Relaxed crystal structures

BaYHO2 (Imma), relaxed in r2SCAN:
{"group": "Imma", "cell": {"a": 6.202, "b": 8.582, "c": 6.208}, "sites": [["Ba", "4e", 0, 0.25, 0.4738], ["Y", "4a", 0, 0, 0], ["O", "8g", 0.25, 0.0486, 0.25], ["H", "4e", 0, 0.25, 0.9159]]}

Ba2LuZrHO5 (Pmma), relaxed in r2SCAN:
{"group": "Pmma", "cell": {"a": 8.314, "b": 6.032, "c": 6.041}, "sites": [["Lu", "2a", 0, 0, 0], ["Zr", "2d", 0, 0.5, 0.5], ["Ba", "2e", 0.25, 0, 0.494], ["Ba", "2f", 0.25, 0.5, 0.0032], ["H", "2e", 0.25, 0, 0.9574], ["O", "2f", 0.25, 0.5, 0.5436], ["O", "8l", 0.0226, 0.2524, 0.2527]]}

Ba2LuScH2O4 (I4/mmm), relaxed in r2SCAN:
{"group": "I4/mmm", "cell": {"a": 6.021, "c": 8.103}, "sites": [["Lu", "2a", 0, 0, 0], ["Sc", "2b", 0, 0, 0.5], ["Ba", "4d", 0, 0.5, 0.25], ["O", "8h", 0.2555, 0.2555, 0], ["H", "4e", 0, 0, 0.2539]]}

Ba2CaO2Br2 (I4/mmm), relaxed in r2SCAN:
{"group": "I4/mmm", "cell": {"a": 4.534, "c": 16.489}, "sites": [["Ca", "2a", 0, 0, 0], ["O", "4c", 0, 0.5, 0], ["Ba", "4e", 0, 0, 0.3961], ["Br", "4e", 0, 0, 0.1817]]}

Ba2CaO2F2 (I4/mmm), relaxed in r2SCAN:
{"group": "I4/mmm", "cell": {"a": 4.493, "c": 13.189}, "sites": [["Ca", "2a", 0, 0, 0], ["O", "4c", 0, 0.5, 0], ["Ba", "4e", 0, 0, 0.3667], ["F", "4d", 0, 0.5, 0.25]]}

Ba2CaZrH2O4 (P4/mmm), relaxed in r2SCAN:
{"group": "P4/mmm", "cell": {"a": 4.235, "c": 8.714}, "sites": [["Zr", "1a", 0, 0, 0], ["Ca", "1b", 0, 0, 0.5], ["Ba", "2h", 0.5, 0.5, 0.2317], ["O", "2f", 0, 0.5, 0], ["O", "2g", 0, 0, 0.2393], ["H", "2e", 0, 0.5, 0.5]]}

Ba2CaZrH2O4 (P4/mbm), relaxed in r2SCAN:
{"group": "P4/mbm", "cell": {"a": 5.968, "c": 8.769}, "sites": [["Ba", "4f", 0, 0.5, 0.2709], ["Ca", "2a", 0, 0, 0], ["Zr", "2b", 0, 0, 0.5], ["O", "4e", 0, 0, 0.2607], ["O", "4h", 0.2327, 0.7327, 0.5], ["H", "4g", 0.3281, 0.8281, 0]]}

Ba2CaHfH2O4 (P4/mbm), relaxed in r2SCAN:
{"group": "P4/mbm", "cell": {"a": 5.936, "c": 8.753}, "sites": [["Ba", "4f", 0, 0.5, 0.2712], ["Ca", "2a", 0, 0, 0], ["Hf", "2b", 0, 0, 0.5], ["O", "4e", 0, 0, 0.2618], ["O", "4h", 0.2389, 0.7389, 0.5], ["H", "4g", 0.3285, 0.8285, 0]]}

Ba2CaThH2O4 (P21/c), relaxed in r2SCAN:
{"group": "P2_1/c", "cell": {"a": 8.866, "b": 6.332, "c": 6.385, "beta": 89.49}, "sites": [["Ca", "2a", 0, 0, 0], ["Th", "2b", 0.5, 0, 0], ["Ba", "4e", 0.2554, 0.4881, 0.0393], ["O", "4e", 0.2484, 0.0819, 0.9661], ["O", "4e", 0.5366, 0.3116, 0.1878], ["H", "4e", 0.9601, 0.2948, 0.2058]]}

Ba2SrZrH2O4 (P21/c), relaxed in r2SCAN:
{"group": "P2_1/c", "cell": {"a": 9.031, "b": 6.063, "c": 6.022, "beta": 89.8}, "sites": [["Sr", "2a", 0, 0, 0], ["Zr", "2b", 0.5, 0, 0], ["Ba", "4e", 0.2805, 0.4906, 0.0021], ["O", "4e", 0.2703, 0.0355, -0.0006], ["O", "4e", 0.5138, 0.2411, 0.2588], ["H", "4e", 0.9845, 0.3521, 0.1465]]}

Ba2CaZrH2O4 (P4/mbm), relaxed in HSEsol:
{"group": "P4/mbm", "cell": {"a": 5.905, "c": 8.68}, "sites": [["Ba", "4f", 0, 0.5, 0.2715], ["Ca", "2a", 0, 0, 0], ["Zr", "2b", 0, 0, 0.5], ["O", "4e", 0, 0, 0.2608], ["O", "4h", 0.2315, 0.7315, 0.5], ["H", "4g", 0.3316, 0.8316, 0]]}

Ba2LuZrHO5 (Pmc21), relaxed in r2SCAN:
{"group": "Pmc2_1", "cell": {"a": 8.551, "b": 5.984, "c": 5.981}, "sites": [["Lu", "2a", 0, 0.2732, 0.25], ["Zr", "2b", 0.5, 0.2482, 0.241], ["Ba", "4c", 0.2624, 0.7535, 0.2403], ["H", "2a", 0, 0.0473, 0.9497], ["O", "2a", 0, 0.5669, 0.0606], ["O", "2b", 0.5, 0.9857, 0.0053], ["O", "2b", 0.5, 0.4887, 0.9801], ["O", "4c", 0.2546, 0.234, 0.24]]}

Ba2LuZrHO5 (I4mm), relaxed in r2SCAN:
{"group": "I4mm", "cell": {"a": 6.026, "c": 8.539}, "sites": [["Lu", "2a", 0, 0, 0.9895], ["Zr", "2a", 0, 0, 0.5108], ["Ba", "4b", 0, 0.5, 0.2629], ["H", "2a", 0, 0, 0.2473], ["O", "2a", 0, 0, 0.7416], ["O", "8c", 0.2568, 0.2568, -0.016]]}

Ba2LuZrHO5 (Cm), relaxed in r2SCAN:
{"group": "Cm", "cell": {"a": 10.415, "b": 6.011, "c": 6.025, "beta": 125.17}, "sites": [["Lu", "2a", 0.9895, 0, 0.9895], ["Zr", "2a", 0.5136, 0, 0.5151], ["Ba", "2a", 0.2533, 0, 0.741], ["Ba", "2a", 0.7537, 0, 0.2606], ["H", "2a", 0.2515, 0, 0.2023], ["O", "2a", 0.744, 0, 0.7999], ["O", "4b", 0.9649, 0.2562, 0.7048], ["O", "4b", 0.0231, 0.2567, 0.2773]]}
